Relaxed point defects in CoNi (P4/mmm)

Each is one defect in a periodic cell, named by the atoms that it adds and removes. Nearby atoms may have rearranged, and its site needn't be the most stable one. Unless it was free, the lattice is the bulk crystal's, which may come from another functional.

One interstitial H atom (Co20HNi20, net moment 52.2 μB), relaxed in r2SCAN with the lattice free:
41
Lattice="-7.2984 -2.4328 0 -2.4328 7.2984 0 14.5969 -7.2984 -7.2326" pbc="T T T"
Co 7.274 -7.313 -7.229
Co 12.169 -7.309 -7.229
Co 7.286 -4.882 -7.223
Co 9.719 -4.864 -7.229
Co 12.15 -4.876 -7.223
Co 7.29 -2.461 -7.229
Co 4.859 -2.448 -7.223
Co 9.724 -2.442 -7.223
Co 12.154 -2.446 -7.221
Ni 3.636 -6.088 -5.412
Ni 6.065 -6.098 -5.412
Ni 8.478 -6.073 -5.412
Ni 3.646 -3.659 -5.412
Ni 6.075 -3.669 -5.412
Ni 8.505 -3.662 -5.412
Ni 6.05 -1.256 -5.412
Ni 8.532 -1.251 -5.412
Ni 3.639 -1.229 -5.412
H 7.288 -0.013 -5.412
Ni 8.526 1.231 -5.412
Co -0.008 -4.893 -3.596
Co 2.425 -4.875 -3.602
Co -0.01 -2.446 -3.572
Co 2.438 -2.444 -3.596
Co 4.859 -2.448 -3.602
Co -0.012 0.002 -3.596
Co 2.419 -0.01 -3.602
Co 4.841 -0.015 -3.596
Co 2.423 2.42 -3.604
Co 4.853 2.416 -3.602
Ni -3.659 -3.662 -1.796
Ni -3.659 -1.23 -1.794
Ni -1.226 -1.229 -1.798
Ni 1.207 -1.229 -1.798
Ni -3.659 1.203 -1.794
Ni -1.226 1.204 -1.796
Ni 1.206 1.204 -1.794
Ni -3.659 3.636 -1.798
Ni -1.226 3.636 -1.798
Ni 1.206 3.637 -1.794
Co -4.876 -0.013 -0.021
